Relaxed point defects in TiMnSi4 (F222)

Each is one defect in a periodic cell, named by the atoms that it adds and removes. Nearby atoms may have rearranged, and its site needn't be the most stable one. Unless it was free, the lattice is the bulk crystal's, which may come from another functional.

One Ti vacancy (Mn16Si64Ti15), relaxed in r2SCAN:
95
Lattice="-8.071 0 8.4187 8.071 9.0646 0 16.142 18.1293 -16.8375" pbc="T T T"
Si 15.556 19.195 -14.878
Mn 14.141 16.995 -14.737
Si 20.897 23.788 -14.734
Si 14.846 18.142 -12.68
Ti 16.133 20.388 -12.652
Ti 12.106 13.597 -12.628
Si 13.419 15.871 -12.64
Si 17.449 22.661 -12.628
Si 18.865 24.936 -12.616
Mn 10.097 12.484 -10.531
Si 11.387 14.723 -10.522
Si 12.815 16.999 -10.524
Si 11.344 19.248 -10.525
Mn 14.126 19.233 -10.522
Si 16.883 19.25 -10.547
Si 15.416 21.518 -10.524
Si 16.883 23.789 -10.523
Mn 18.143 26.06 -10.519
Ti 8.071 9.065 -8.419
Si 9.381 11.326 -8.43
Ti 8.071 13.602 -8.419
Si 10.788 13.602 -8.419
Si 9.355 15.906 -8.438
Ti 12.096 15.867 -8.411
Si 10.777 18.13 -8.419
Si 13.389 18.13 -8.419
Ti 12.096 20.392 -8.427
Si 14.832 20.391 -8.408
Si 13.425 22.667 -8.419
Si 14.858 24.97 -8.399
Si 8.656 17.063 -6.46
Mn 6.054 7.962 -6.315
Si 7.33 10.185 -6.29
Mn 6.045 12.484 -6.306
Si 8.797 12.453 -6.313
Si 7.33 14.724 -6.315
Mn 10.099 14.682 -6.303
Si 12.831 14.735 -6.313
Si 11.342 17.011 -6.313
Mn 10.071 19.264 -6.318
Si 12.814 19.26 -6.313
Si 11.386 21.535 -6.315
Si 9.367 18.117 -4.261
Ti 4.035 4.532 -4.209
Si 5.354 6.802 -4.206
Ti 4.035 9.062 -4.209
Si 6.775 9.052 -4.157
Si 5.348 11.322 -4.197
Ti 8.08 11.323 -4.185
Si 6.764 13.597 -4.209
Si 9.377 13.597 -4.209
Ti 8.08 15.871 -4.234
Si 10.788 15.866 -4.212
Si 10.794 20.387 -4.222
Mn 2.029 3.448 -2.115
Si 3.311 5.67 -2.105
Si 4.8 7.946 -2.106
Mn 2.017 7.962 -2.104
Si 3.328 10.195 -2.105
Mn 6.071 10.199 -2.101
Si 4.756 12.471 -2.104
Si 7.331 12.47 -2.104
Mn 6.046 14.71 -2.113
Si 8.797 14.741 -2.105
Si 7.33 17.009 -2.128
Si 8.657 10.131 -1.959
Si 1.284 2.224 0.019
Ti 0 4.528 0
Si 2.717 4.528 0
Si 1.31 6.804 0.011
Ti 4.046 6.803 -0.008
Si 2.753 9.065 0
Si 5.365 9.065 0
Ti 4.046 11.327 0.008
Si 6.787 11.289 -0.019
Si 5.354 13.593 0
Si 6.761 15.869 -0.011
Mn -2.029 3.448 2.115
Si 0.74 3.405 2.104
Mn 2.025 5.646 2.113
Si -0.726 5.676 2.105
Si 0.741 7.944 2.128
Si 3.327 7.934 2.105
Mn 2.016 10.168 2.104
Si 4.798 10.183 2.106
Si 3.31 12.459 2.105
Ti -4.035 0.002 4.209
Si -2.717 2.263 4.206
Si -1.306 4.532 4.209
Ti -0.009 6.806 4.234
Si 2.717 11.327 4.212
Si 1.296 9.077 4.261
Si -3.31 3.395 6.313
Mn -2.028 5.617 6.303
Si -0.585 7.999 6.46

One Mn vacancy (Mn15Si64Ti16, net moment 0.9 μB), relaxed in r2SCAN:
95
Lattice="-8.071 0 8.4187 8.071 9.0646 0 16.142 18.1293 -16.8375" pbc="T T T"
Mn 14.118 17.011 -14.716
Si 15.449 19.265 -14.731
Si 20.889 23.791 -14.733
Si 13.413 15.863 -12.624
Si 14.836 18.137 -12.635
Ti 16.138 20.418 -12.619
Si 17.442 22.681 -12.62
Ti 20.166 22.654 -12.625
Si 18.865 24.934 -12.63
Si 11.379 14.725 -10.523
Mn 10.099 17.014 -10.523
Si 12.829 17.011 -10.518
Si 11.386 19.248 -10.521
Mn 14.124 19.238 -10.523
Si 16.862 19.248 -10.526
Si 15.406 21.542 -10.526
Mn 18.161 21.557 -10.532
Si 16.856 23.799 -10.522
Ti 8.07 9.066 -8.418
Si 9.386 11.326 -8.423
Si 10.804 13.593 -8.414
Si 9.384 15.853 -8.421
Ti 12.1 15.869 -8.425
Ti 8.083 18.116 -8.415
Si 13.412 18.137 -8.412
Si 10.707 18.158 -8.401
Ti 12.111 20.418 -8.428
Si 14.828 20.399 -8.417
Si 13.411 22.673 -8.415
Ti 16.139 22.654 -8.418
Si 14.838 24.925 -8.41
Si 7.311 10.195 -6.313
Mn 6.053 12.494 -6.308
Si 8.802 12.459 -6.317
Si 7.35 14.724 -6.309
Mn 10.089 14.688 -6.314
Si 12.827 14.724 -6.319
Si 8.748 16.98 -6.327
Si 11.429 16.98 -6.301
Mn 14.13 17.011 -6.33
Si 12.8 19.265 -6.316
Si 11.39 21.548 -6.335
Si 5.34 6.795 -4.218
Si 6.756 9.064 -4.213
Si 5.356 11.325 -4.214
Ti 8.07 11.33 -4.213
Si 6.765 13.596 -4.203
Si 9.374 13.593 -4.214
Ti 8.077 15.869 -4.203
Si 10.794 15.853 -4.207
Ti 12.094 18.116 -4.213
Si 9.47 18.158 -4.227
Si 10.707 20.371 -4.221
Mn 2.016 3.428 -2.097
Si 3.322 5.669 -2.106
Si 4.768 7.936 -2.107
Si 3.32 10.205 -2.106
Mn 6.053 10.178 -2.105
Si 8.787 10.205 -2.103
Si 4.759 12.457 -2.106
Si 7.347 12.457 -2.103
Mn 6.053 14.703 -2.105
Si 8.798 14.725 -2.105
Si 7.348 17.011 -2.11
Mn 10.078 17.014 -2.105
Si 1.399 2.242 0.012
Ti 0.011 4.524 -0.003
Si 2.735 4.551 -0.009
Si 1.312 6.805 0.002
Ti 4.04 6.813 -0.001
Si 2.732 9.073 -0.005
Si 5.351 9.064 0.004
Ti 4.036 11.33 0.003
Si 6.751 11.325 0.005
Si 5.342 13.596 -0.006
Si 6.765 15.863 -0.004
Si 0.717 3.418 2.125
Si -0.711 5.661 2.105
Mn 2.018 5.66 2.105
Si 0.723 7.948 2.108
Si 3.312 7.948 2.101
Mn 2.018 10.175 2.105
Si 4.795 10.195 2.104
Si 3.304 12.459 2.108
Mn 6.054 12.494 2.098
Ti -4.034 0.002 4.209
Si -2.722 2.269 4.208
Ti -4.033 4.524 4.208
Si -1.305 4.544 4.205
Ti -0.005 6.813 4.21
Si 1.304 9.073 4.214
Si 2.721 11.326 4.214
Si -3.3 3.413 6.317
Mn -2.018 5.643 6.314
Si -0.732 7.936 6.317

One Si vacancy (Mn16Si63Ti16, net moment 0.5 μB), relaxed in r2SCAN:
95
Lattice="-8.071 0 8.4187 8.071 9.0646 0 16.142 18.1293 -16.8375" pbc="T T T"
Mn 14.132 17.031 -14.733
Si 15.43 19.262 -14.732
Si 20.916 23.806 -14.73
Si 13.411 15.881 -12.608
Ti 12.108 18.133 -12.622
Si 14.844 18.132 -12.624
Ti 16.144 20.397 -12.626
Si 17.451 22.659 -12.627
Ti 20.18 22.675 -12.633
Si 18.868 24.934 -12.62
Si 11.404 14.724 -10.523
Si 12.858 17.038 -10.475
Mn 14.133 19.238 -10.518
Si 11.37 19.266 -10.517
Si 16.861 19.26 -10.512
Si 15.41 21.536 -10.525
Mn 18.153 21.549 -10.523
Si 16.875 23.791 -10.522
Mn 18.15 26.097 -10.52
Ti 8.045 9.083 -8.392
Si 9.369 11.319 -8.407
Si 10.805 13.588 -8.427
Ti 12.102 15.849 -8.415
Si 9.388 15.863 -8.417
Ti 8.078 18.131 -8.418
Si 10.824 18.167 -8.395
Ti 12.118 20.385 -8.426
Si 14.811 20.412 -8.411
Si 13.401 22.667 -8.415
Ti 16.14 22.666 -8.419
Si 14.838 24.933 -8.415
Si 13.361 18.158 -8.281
Mn 6.077 7.834 -6.328
Si 6.768 10.198 -6.315
Si 8.746 12.418 -6.327
Mn 6.07 12.592 -6.306
Si 7.347 14.736 -6.308
Mn 10.086 14.69 -6.321
Si 12.848 14.718 -6.32
Si 8.849 17.003 -6.312
Si 11.527 17.126 -6.348
Mn 10.041 19.245 -6.311
Si 11.502 21.424 -6.291
Si 5.299 11.3 -4.345
Si 5.338 6.796 -4.216
Si 6.738 9.047 -4.222
Ti 4.044 9.079 -4.205
Ti 8.043 11.31 -4.238
Si 6.771 13.599 -4.206
Si 9.364 13.589 -4.228
Ti 12.103 13.594 -4.216
Ti 8.08 15.872 -4.207
Si 10.815 15.876 -4.245
Si 9.386 18.136 -4.205
Si 10.826 20.369 -4.233
Si 4.793 12.427 -2.152
Si 3.293 5.664 -2.107
Si 4.757 7.934 -2.11
Mn 2.023 7.953 -2.101
Si 3.304 10.194 -2.113
Mn 6.061 10.172 -2.098
Si 8.785 10.201 -2.116
Si 7.359 12.46 -2.119
Mn 10.09 12.5 -2.119
Mn 6.061 14.703 -2.109
Si 8.805 14.727 -2.106
Si 7.354 17.007 -2.093
Si 1.328 2.264 -0.008
Ti 0.01 4.525 -0.003
Si 2.744 4.517 0.026
Si 1.298 6.805 0.018
Ti 4.03 6.802 0.004
Si 2.734 9.066 0.001
Si 5.338 9.064 -0.004
Ti 4.039 11.329 -0.008
Si 6.773 11.332 -0.005
Si 5.336 13.583 -0.02
Si 6.764 15.859 -0.006
Mn -2.012 3.413 2.101
Si 0.782 3.396 2.103
Si -0.725 5.66 2.097
Mn 2.021 5.653 2.113
Si 3.285 7.938 2.11
Si 0.67 7.987 2.121
Mn 2.051 10.173 2.102
Si 4.767 10.197 2.104
Si 3.284 12.459 2.099
Si -2.725 2.268 4.215
Si -1.3 4.53 4.204
Ti 0.003 6.794 4.213
Si 1.295 9.08 4.201
Si 2.722 11.329 4.207
Si -3.321 3.404 6.32
Mn -2.016 5.64 6.315
Si -0.727 7.933 6.314
